Relaxed structures from a DFT study of the aqueous equilibrium [Ag(H2O)4]⁺ + C2H8N2 ⇌ [Ag(C2H8N2)(H2O)2]⁺ + 2 H2O; ligand, in any protonation state: ethylenediamine

They can include metastable forms and fragments. Learned potentials proposed many of the starting structures.

A dissolved species (1 Ag, 2 C, 10 H, 2 N and 1 O atoms, charge +1, singlet), relaxed in B3LYP-D4 in a continuum of water:
16
pbc="F F F"
Ag -1.171 0.836 -0.168
N -0.323 -0.856 1.211
C 0.786 -1.48 0.469
C 1.655 -0.431 -0.222
N 0.874 0.36 -1.191
H 0.015 -0.449 2.086
H -1.023 -1.553 1.47
H 1.428 -2.091 1.127
H 0.353 -2.154 -0.288
H 2.509 -0.939 -0.702
H 2.063 0.262 0.531
H 1.387 1.196 -1.474
H 0.71 -0.18 -2.044
O -3.02 2.131 -0.408
H -3.416 2.372 0.445
H -2.829 2.977 -0.843

A dissolved species (1 Ag, 2 C, 12 H, 2 N and 2 O atoms, charge +1, singlet), relaxed in B3LYP-D4 in a continuum of water:
19
pbc="F F F"
Ag -0.303 0.441 0.876
N -1.277 -0.724 -0.923
C -0.156 -1.205 -1.751
C 0.965 -1.788 -0.893
N 1.536 -0.777 0.014
H -1.829 -1.512 -0.578
H -1.911 -0.146 -1.475
H 0.232 -0.349 -2.327
H -0.48 -1.971 -2.476
H 0.565 -2.61 -0.278
H 1.73 -2.22 -1.562
H 2.146 -0.14 -0.502
H 2.115 -1.218 0.729
O -0.968 1.163 3.027
O 0.01 2.957 0.317
H -1.903 1.421 3.019
H -0.493 1.979 3.251
H 0.768 3.267 0.837
H -0.747 3.432 0.695

A dissolved species (1 Ag, 2 C, 10 H, 2 N and 1 O atoms, charge +1, singlet), relaxed in B3LYP-D4 in a continuum of water:
16
pbc="F F F"
Ag 0.154 1.777 -1.411
N 0.603 -0.323 -1.299
C -0.326 -1.213 -0.566
C -0.764 -0.662 0.777
N 0.372 -0.516 1.741
H 0.68 -0.659 -2.264
H 1.55 -0.413 -0.917
H 0.128 -2.21 -0.434
H -1.234 -1.336 -1.172
H -1.486 -1.348 1.238
H -1.227 0.329 0.677
H 0.872 -1.406 1.883
H 0.032 -0.209 2.663
O -0.265 3.799 -1.61
H 1.063 0.184 1.433
H -0.151 4.206 -0.738

A dissolved species (1 Ag, 2 C, 12 H, 2 N and 2 O atoms, charge +1, singlet), relaxed in B3LYP-D4 in a continuum of water:
19
pbc="F F F"
Ag 0.867 1.074 -1.073
N -1.024 0.074 -1.45
C -1.253 -1.259 -0.842
C -1.346 -1.236 0.677
N -0.086 -0.863 1.34
H -1.778 0.708 -1.17
H -1.104 -0.01 -2.467
H -0.435 -1.924 -1.161
H -2.195 -1.681 -1.229
H -1.688 -2.24 0.987
H -2.128 -0.522 0.987
H 0.677 -1.452 0.998
H -0.161 -1.064 2.34
O 2.848 2.082 -1.048
O 0.451 1.829 1.511
H 0.278 0.838 1.474
H 3.251 2.068 -0.164
H 3.502 1.666 -1.633
H 1.324 1.913 1.923

A dissolved species (1 Ag, 2 C, 12 H, 2 N and 2 O atoms, charge +1, singlet), relaxed in B3LYP-D4 in a continuum of water:
19
pbc="F F F"
Ag 1.013 -0.089 0.583
N -0.009 1.318 -1.004
C -1.435 0.949 -1.015
C -1.978 0.765 0.4
N -1.281 -0.32 1.112
H 0.397 1.224 -1.936
H 0.104 2.298 -0.737
H -2.051 1.703 -1.535
H -1.537 0.002 -1.571
H -1.829 1.697 0.971
H -3.065 0.587 0.34
H -1.482 -0.286 2.111
H -1.607 -1.23 0.781
O 3.052 -0.311 1.7
O 1.661 -2.279 -0.772
H 0.88 -2.481 -1.311
H 3.779 -0.426 1.068
H 2.328 -1.999 -1.419
H 3.061 -1.121 2.235

A dissolved species (1 Ag, 2 C, 10 H, 2 N and 1 O atoms, charge +1, singlet), relaxed in B3LYP-D4 in a continuum of water:
16
pbc="F F F"
Ag -1.214 0.502 1.449
N 0.752 -1.655 -1.199
C 1.241 -0.334 -0.797
C 0.293 0.765 -1.253
N -1.064 0.584 -0.687
H 1.307 -2.39 -0.76
H 0.853 -1.78 -2.208
H 1.314 -0.312 0.305
H 2.249 -0.097 -1.189
H 0.676 1.744 -0.934
H 0.23 0.768 -2.356
H -1.683 1.323 -1.029
H -1.453 -0.296 -1.039
O -1.441 0.425 3.618
H -0.977 1.147 4.074
H -1.083 -0.392 4.005

A dissolved species (1 Ag, 2 C, 10 H, 2 N and 1 O atoms, charge +1, singlet), relaxed in B3LYP-D4 in a continuum of water:
16
pbc="F F F"
Ag 0.19 -1.191 -1.805
N 0.937 0.633 -0.955
C 1.024 0.833 0.511
C -0.324 0.96 1.196
N -1.078 -0.329 1.29
H 0.418 1.414 -1.369
H 1.884 0.71 -1.339
H 1.569 1.766 0.725
H 1.6 0.004 0.947
H -0.977 1.678 0.68
H -0.171 1.305 2.227
H -0.521 -1.064 1.75
H -1.939 -0.21 1.842
O -0.508 -2.983 -2.569
H -0.74 -2.836 -3.498
H -1.364 -0.69 0.369

A dissolved species with 12 outer waters (1 Ag, 2 C, 36 H, 2 N and 14 O atoms, charge +1, singlet), relaxed in B3LYP-D4 in a continuum of water:
55
pbc="F F F"
Ag -0.212 -0.763 -0.688
N -1.554 -2.387 -1.964
C -0.572 -3.012 -2.862
C 0.728 -3.344 -2.129
N 1.38 -2.138 -1.594
H -1.959 -3.083 -1.334
H -2.328 -1.985 -2.492
H -0.359 -2.305 -3.679
H -0.956 -3.939 -3.325
H 0.508 -4.018 -1.287
H 1.391 -3.892 -2.822
H 1.857 -1.618 -2.337
H 2.081 -2.387 -0.895
O -0.979 -1.07 1.716
O -0.918 1.468 -0.642
H -1.888 -0.691 1.73
H -0.402 -0.445 2.214
H -0.273 2.028 -1.146
H -0.882 1.846 0.274
O 2.628 -0.009 -3.521
H 2.77 0.461 -2.667
H 1.817 0.379 -3.881
O 2.634 -2.842 1.136
H 3.224 -3.267 1.776
H 1.722 -3.149 1.371
O 3.048 1.305 -1.116
H 2.945 0.772 -0.279
H 3.934 1.693 -1.07
O 2.821 -0.075 1.177
H 2.102 0.233 1.774
H 2.742 -1.057 1.157
O -0.688 2.712 1.76
H -1.593 2.834 2.141
H -0.353 3.58 1.446
O -3.482 0.092 1.594
H -4.242 -0.456 1.841
H -3.599 0.3 0.629
O 1 3.069 -1.681
H 1.773 2.504 -1.444
H 0.936 3.738 -0.967
O -3.509 0.767 -1.035
H -2.583 1.114 -1.013
H -4.067 1.536 -1.224
O -3.245 2.617 2.69
H -3.401 1.693 2.377
H -3.327 2.575 3.655
O 0.752 0.741 2.833
H 0.891 0.846 3.785
H 0.277 1.558 2.526
O 0.539 4.87 0.493
H 0.015 5.648 0.243
H 1.323 5.233 0.936
O 0.043 -3.572 1.63
H -0.412 -2.697 1.71
H -0.099 -4.012 2.481

A dissolved species with 12 outer waters (1 Ag, 2 C, 34 H, 2 N and 13 O atoms, charge +1, singlet), relaxed in B3LYP-D4 in a continuum of water:
52
pbc="F F F"
Ag 1.82 0.896 -0.292
N 2.926 -0.762 0.804
C 4.025 -1.251 -0.051
C 4.783 -0.096 -0.701
N 3.902 0.707 -1.562
H 3.297 -0.407 1.688
H 2.29 -1.524 1.044
H 4.737 -1.869 0.521
H 3.587 -1.891 -0.834
H 5.645 -0.51 -1.252
H 5.185 0.563 0.086
H 4.335 1.601 -1.795
H 3.727 0.227 -2.447
O 0.151 2.3 -0.736
H 0.01 3.013 -0.056
H 0.306 2.705 -1.627
O -1.957 0.611 -1.153
H -1.271 1.286 -0.933
H -2.702 0.78 -0.531
O -2.324 -2.292 2.917
H -2.266 -2.682 3.802
H -1.565 -1.661 2.838
O -3.862 1.07 0.789
H -4.218 0.237 1.197
H -4.628 1.643 0.636
O -0.446 3.935 1.29
H 0.295 4.19 1.86
H -0.913 3.202 1.776
O -0.334 -0.536 2.284
H -0.252 -0.856 1.347
H 0.554 -0.601 2.668
O -0.464 -1.482 -0.265
H -1.021 -2.276 -0.083
H -1.084 -0.783 -0.599
O 1.004 -1.648 -2.574
H 0.553 -1.649 -1.692
H 1.92 -1.394 -2.388
O -1.752 1.862 2.441
H -2.533 1.653 1.88
H -1.198 1.05 2.395
O 0.493 2.851 -3.353
H 1.425 2.843 -3.619
H 0.157 1.939 -3.55
O -0.61 0.355 -3.653
H -1.258 0.414 -2.922
H 0.023 -0.337 -3.345
O -1.961 -3.66 0.537
H -2.162 -3.284 1.426
H -2.823 -3.755 0.103
O -4.676 -1.222 1.981
H -3.853 -1.626 2.35
H -5.016 -1.876 1.351
